Relaxed structures from a DFT study of EtCpH adsorbed on Al/Ni-terminated NiAl(110)

They can include metastable forms and reference structures, such as a clean host or a free molecule. Learned potentials proposed many of the starting structures, and made any amorphous part.

A slab (Al32C7H10Ni32), relaxed in rev-vdW-DF2 with the first 32 atoms held:
81
Lattice="9.9787 0 0 -3.3262 9.408 0 0 0 25" pbc="T T F"
Ni 0 0 6
Al 2.495 0 6
Ni 4.989 0 6
Al 7.484 0 6
Al -0.832 2.352 6
Ni 1.663 2.352 6
Al 4.158 2.352 6
Ni 6.652 2.352 6
Ni -1.663 4.704 6
Al 0.832 4.704 6
Ni 3.326 4.704 6
Al 5.821 4.704 6
Al -2.495 7.056 6
Ni 0 7.056 6
Al 2.495 7.056 6
Ni 4.989 7.056 6
Al 0.832 1.176 8.037
Ni 3.326 1.176 8.037
Al 5.821 1.176 8.037
Ni 8.316 1.176 8.037
Ni 0 3.528 8.037
Al 2.495 3.528 8.037
Ni 4.989 3.528 8.037
Al 7.484 3.528 8.037
Al -0.832 5.88 8.037
Ni 1.663 5.88 8.037
Al 4.158 5.88 8.037
Ni 6.653 5.88 8.037
Ni -1.663 8.232 8.037
Al 0.832 8.232 8.037
Ni 3.326 8.232 8.037
Al 5.821 8.232 8.037
Al 2.492 -0.001 10.048
Ni 4.983 0.004 10.023
Ni 9.97 0 10.018
Ni 6.658 2.342 10.028
Al 4.156 2.357 10.049
Ni 3.324 4.719 10.021
Ni 4.996 7.049 10.027
Al -2.492 7.056 10.045
Ni 0.015 7.06 10.013
Al 2.504 7.069 10.044
Al 4.148 9.394 10.037
Ni 1.639 2.349 10.087
Al -0.817 2.375 10.12
Ni -1.65 4.697 10.059
Al 0.816 4.679 10.118
Al 5.823 4.7 10.053
Ni 8.27 1.109 11.947
Ni 3.316 1.18 11.964
Ni 4.994 3.529 11.987
Ni 1.698 5.946 11.958
Ni 6.661 5.877 11.972
Ni -1.662 8.234 11.973
Ni 3.328 8.237 11.988
Al 7.468 3.522 12.12
Al 2.522 3.55 12.091
Al -0.822 5.933 12.089
Al 5.822 8.21 12.147
Al 0.815 1.12 12.159
Al 5.8 1.174 12.159
Al 4.17 5.883 12.171
Al 0.832 8.252 12.166
Ni -0.017 3.517 12.314
C 0.729 3.448 14.336
C -0.696 3.522 14.343
H 7.952 1.719 14.476
H 1.369 4.319 14.488
H -1.202 4.464 14.574
C 1.12 2.104 14.792
H 2.155 1.767 14.862
H -1.497 8.628 14.905
C 8.772 2.244 15.001
H 5.961 8.804 14.99
C 0.02 1.385 15.156
C 6.599 9.398 15.678
C -2.035 8.705 15.864
H 8.377 2.501 16.005
H -2.174 7.684 16.249
H 9.36 0.005 16.629
H -1.396 9.253 16.573

A slab (Al32C7H10Ni32), relaxed in rev-vdW-DF2 with the first 32 atoms held:
81
Lattice="9.9787 0 0 -3.3262 9.408 0 0 0 25" pbc="T T F"
Ni 0 0 6
Al 2.495 0 6
Ni 4.989 0 6
Al 7.484 0 6
Al -0.832 2.352 6
Ni 1.663 2.352 6
Al 4.158 2.352 6
Ni 6.652 2.352 6
Ni -1.663 4.704 6
Al 0.832 4.704 6
Ni 3.326 4.704 6
Al 5.821 4.704 6
Al -2.495 7.056 6
Ni 0 7.056 6
Al 2.495 7.056 6
Ni 4.989 7.056 6
Al 0.832 1.176 8.037
Ni 3.326 1.176 8.037
Al 5.821 1.176 8.037
Ni 8.316 1.176 8.037
Ni 0 3.528 8.037
Al 2.495 3.528 8.037
Ni 4.989 3.528 8.037
Al 7.484 3.528 8.037
Al -0.832 5.88 8.037
Ni 1.663 5.88 8.037
Al 4.158 5.88 8.037
Ni 6.653 5.88 8.037
Ni -1.663 8.232 8.037
Al 0.832 8.232 8.037
Ni 3.326 8.232 8.037
Al 5.821 8.232 8.037
Ni 4.99 0.001 10.025
Ni 1.66 2.347 10.031
Ni 6.65 2.356 10.024
Ni 3.328 4.706 10.028
Ni 8.315 4.702 10.024
Ni -0.001 7.056 10.029
Ni 4.993 7.061 10.037
Ni 6.65 9.406 10.045
Al 2.496 0.002 10.055
Al 7.484 0 10.056
Al -0.831 2.352 10.056
Al 4.158 2.353 10.059
Al 0.832 4.704 10.057
Al 5.82 4.705 10.058
Al 2.495 7.055 10.057
Al 7.483 7.054 10.058
Ni 3.33 1.173 11.983
Ni 8.316 1.175 11.969
Ni 0.004 3.522 11.98
Ni 4.992 3.529 11.985
Ni 1.667 5.878 11.983
Ni 6.653 5.878 11.982
Ni -1.651 8.226 11.97
Ni 3.333 8.231 11.977
Al 2.498 3.527 12.144
Al -0.828 5.872 12.15
Al 0.842 8.23 12.149
Al 0.835 1.172 12.189
Al 5.823 1.176 12.151
Al 7.487 3.527 12.156
Al 4.159 5.88 12.159
Al 5.829 8.23 12.218
H -1.579 7.986 14.596
H 3.138 1.057 14.712
H 7.921 0.04 15.037
H 1.848 3.22 15.043
H -0.294 2.063 15.248
H 5.89 7.135 15.225
C 6.33 8.131 15.237
C 5.67 9.318 15.156
C -0.024 1.008 15.27
C 1.231 0.5 15.448
C -2.188 8.407 15.428
C 2.521 1.227 15.623
C 2.386 2.726 15.868
H 3.375 3.2 15.946
H 3.094 0.754 16.442
H -1.788 7.95 16.351
H 1.83 2.932 16.796

A slab (Al32C7H10Ni32), relaxed in rev-vdW-DF2 with the first 32 atoms held:
81
Lattice="9.9787 0 0 -3.3262 9.408 0 0 0 25" pbc="T T F"
Ni 0 0 6
Al 2.495 0 6
Ni 4.989 0 6
Al 7.484 0 6
Al -0.832 2.352 6
Ni 1.663 2.352 6
Al 4.158 2.352 6
Ni 6.652 2.352 6
Ni -1.663 4.704 6
Al 0.832 4.704 6
Ni 3.326 4.704 6
Al 5.821 4.704 6
Al -2.495 7.056 6
Ni 0 7.056 6
Al 2.495 7.056 6
Ni 4.989 7.056 6
Al 0.832 1.176 8.037
Ni 3.326 1.176 8.037
Al 5.821 1.176 8.037
Ni 8.316 1.176 8.037
Ni 0 3.528 8.037
Al 2.495 3.528 8.037
Ni 4.989 3.528 8.037
Al 7.484 3.528 8.037
Al -0.832 5.88 8.037
Ni 1.663 5.88 8.037
Al 4.158 5.88 8.037
Ni 6.653 5.88 8.037
Ni -1.663 8.232 8.037
Al 0.832 8.232 8.037
Ni 3.326 8.232 8.037
Al 5.821 8.232 8.037
Al -0.826 2.35 10.036
Ni 1.687 2.335 10.03
Ni 6.663 2.361 10.014
Al 0.839 4.7 10.035
Ni 3.34 4.695 10.021
Al 5.827 4.701 10.041
Ni 8.314 4.695 10.013
Al 2.505 7.049 10.046
Ni 5.006 7.049 10.022
Ni -3.313 9.397 10.013
Al 4.159 9.404 10.035
Ni 4.959 0.014 10.079
Al 4.154 2.334 10.11
Al -2.475 7.072 10.12
Ni -0.021 7.072 10.078
Al -0.831 9.397 10.145
Al 0.818 1.178 12.046
Ni 8.337 1.162 11.954
Ni 0.022 3.511 11.953
Ni 5.042 3.565 11.982
Ni 1.684 5.849 11.965
Ni 6.636 5.817 11.981
Ni 3.362 8.224 11.964
Al 5.888 1.196 12.1
Al 2.516 3.532 12.123
Al -0.825 5.806 12.105
Al 0.902 8.18 12.093
Al 5.829 8.217 12.113
Ni 3.363 1.171 12.242
Al 7.514 3.507 12.177
Al 4.164 5.876 12.177
Ni -1.643 8.176 12.298
C 3.631 0.145 14.098
C -0.526 8.316 14.134
C 2.757 1.279 14.223
C -1.904 8.67 14.336
H 0.509 1.31 14.36
H 4.654 0.137 14.483
H -0.108 7.377 14.508
C 1.408 0.75 14.692
H 3.135 2.204 14.665
H 7.198 6.733 14.665
H 6.091 8.072 14.947
C 7.138 7.746 15.094
H 1.389 0.838 15.8
C -2.541 7.68 16.6
H -1.505 7.357 16.782
H 6.767 6.957 17.086
H -2.686 8.651 17.095

A slab (Al32C7H10Ni32), relaxed in rev-vdW-DF2 with the first 32 atoms held:
81
Lattice="9.9787 0 0 -3.3262 9.408 0 0 0 25" pbc="T T F"
Ni 0 0 6
Al 2.495 0 6
Ni 4.989 0 6
Al 7.484 0 6
Al -0.832 2.352 6
Ni 1.663 2.352 6
Al 4.158 2.352 6
Ni 6.652 2.352 6
Ni -1.663 4.704 6
Al 0.832 4.704 6
Ni 3.326 4.704 6
Al 5.821 4.704 6
Al -2.495 7.056 6
Ni 0 7.056 6
Al 2.495 7.056 6
Ni 4.989 7.056 6
Al 0.832 1.176 8.037
Ni 3.326 1.176 8.037
Al 5.821 1.176 8.037
Ni 8.316 1.176 8.037
Ni 0 3.528 8.037
Al 2.495 3.528 8.037
Ni 4.989 3.528 8.037
Al 7.484 3.528 8.037
Al -0.832 5.88 8.037
Ni 1.663 5.88 8.037
Al 4.158 5.88 8.037
Ni 6.653 5.88 8.037
Ni -1.663 8.232 8.037
Al 0.832 8.232 8.037
Ni 3.326 8.232 8.037
Al 5.821 8.232 8.037
Ni 0 0.004 10.045
Ni 4.99 0.002 10.024
Ni 1.659 2.347 10.037
Ni 6.647 2.354 10.024
Ni 3.324 4.703 10.028
Ni 8.314 4.704 10.024
Ni -0.001 7.057 10.029
Ni 4.992 7.061 10.031
Al 2.496 0.002 10.058
Al 7.483 0 10.056
Al -0.833 2.353 10.056
Al 4.156 2.353 10.058
Al 0.832 4.705 10.056
Al 5.82 4.704 10.059
Al 2.494 7.056 10.057
Al 7.481 7.055 10.055
Ni 3.327 1.177 11.981
Ni 8.315 1.177 11.968
Ni 0.002 3.524 11.976
Ni 4.988 3.526 11.985
Ni 1.665 5.878 11.983
Ni 6.655 5.879 11.984
Ni -1.655 8.224 11.97
Ni 3.332 8.231 11.98
Al -0.828 5.873 12.15
Al 4.159 5.878 12.145
Al 0.839 8.233 12.15
Al 0.835 1.171 12.219
Al 5.821 1.175 12.156
Al 2.494 3.528 12.159
Al 7.484 3.527 12.151
Al 5.824 8.232 12.187
H -1.414 8.25 14.602
H 6.678 6.127 14.736
H 9.267 1.967 15.025
H 4.21 6.648 15.042
C -0.238 0.994 15.148
C 1.1 0.757 15.227
H 1.898 1.498 15.211
H 4.604 9.049 15.25
C 5.689 9.139 15.271
C -2.011 8.696 15.428
C 6.578 8.119 15.454
C 6.31 6.664 15.639
C 4.845 6.307 15.876
H 4.718 5.219 15.964
H -1.45 8.475 16.355
H 6.936 6.283 16.467
H 4.463 6.777 16.795

A slab (Al32C7H10Ni32), relaxed in rev-vdW-DF2 with the first 32 atoms held:
81
Lattice="9.9787 0 0 -3.3262 9.408 0 0 0 25" pbc="T T F"
Ni 0 0 6
Al 2.495 0 6
Ni 4.989 0 6
Al 7.484 0 6
Al -0.832 2.352 6
Ni 1.663 2.352 6
Al 4.158 2.352 6
Ni 6.652 2.352 6
Ni -1.663 4.704 6
Al 0.832 4.704 6
Ni 3.326 4.704 6
Al 5.821 4.704 6
Al -2.495 7.056 6
Ni 0 7.056 6
Al 2.495 7.056 6
Ni 4.989 7.056 6
Al 0.832 1.176 8.037
Ni 3.326 1.176 8.037
Al 5.821 1.176 8.037
Ni 8.316 1.176 8.037
Ni 0 3.528 8.037
Al 2.495 3.528 8.037
Ni 4.989 3.528 8.037
Al 7.484 3.528 8.037
Al -0.832 5.88 8.037
Ni 1.663 5.88 8.037
Al 4.158 5.88 8.037
Ni 6.653 5.88 8.037
Ni -1.663 8.232 8.037
Al 0.832 8.232 8.037
Ni 3.326 8.232 8.037
Al 5.821 8.232 8.037
Ni 4.99 0.009 10.027
Al -0.827 2.345 10.046
Ni 1.678 2.343 10.02
Ni 6.663 2.339 10.028
Al 4.172 2.364 10.042
Al 0.837 4.695 10.046
Ni 3.329 4.706 10.028
Al 5.82 4.692 10.045
Ni 8.311 4.705 10.026
Ni 5.001 7.048 10.02
Ni -3.314 9.4 10.037
Al -2.467 7.079 10.127
Ni -0.008 7.054 10.083
Al 2.503 7.056 10.051
Al -0.841 9.379 10.115
Al 4.165 9.402 10.05
Ni 3.375 1.242 11.953
Ni 8.339 1.15 11.978
Ni 0.016 3.507 11.972
Ni 5.002 3.526 11.99
Ni 6.632 5.814 11.963
Ni 1.669 5.873 11.967
Ni 3.344 8.226 11.984
Al 0.842 1.193 12.092
Al 7.496 3.491 12.147
Al -0.818 5.795 12.144
Al 0.879 8.245 12.11
Al 5.828 8.207 12.103
Al 5.848 1.173 12.171
Al 2.503 3.537 12.164
Al 4.159 5.874 12.168
Ni -1.571 8.169 12.334
C -0.695 8.497 14.32
C -1.988 7.901 14.385
H 2.772 0.161 14.458
H 1.25 7.348 14.507
H -2.9 8.464 14.595
C -1.825 6.514 14.848
H 7.326 5.809 14.931
H 0.853 4.677 14.982
C 0.275 7.53 15
H 8.573 3.568 15.065
C -0.528 6.27 15.187
C 0.088 5.015 15.71
C -0.894 3.882 15.988
H 0.525 7.964 15.991
H -0.368 3.001 16.384
H 0.657 5.264 16.627
H 8.32 4.182 16.72
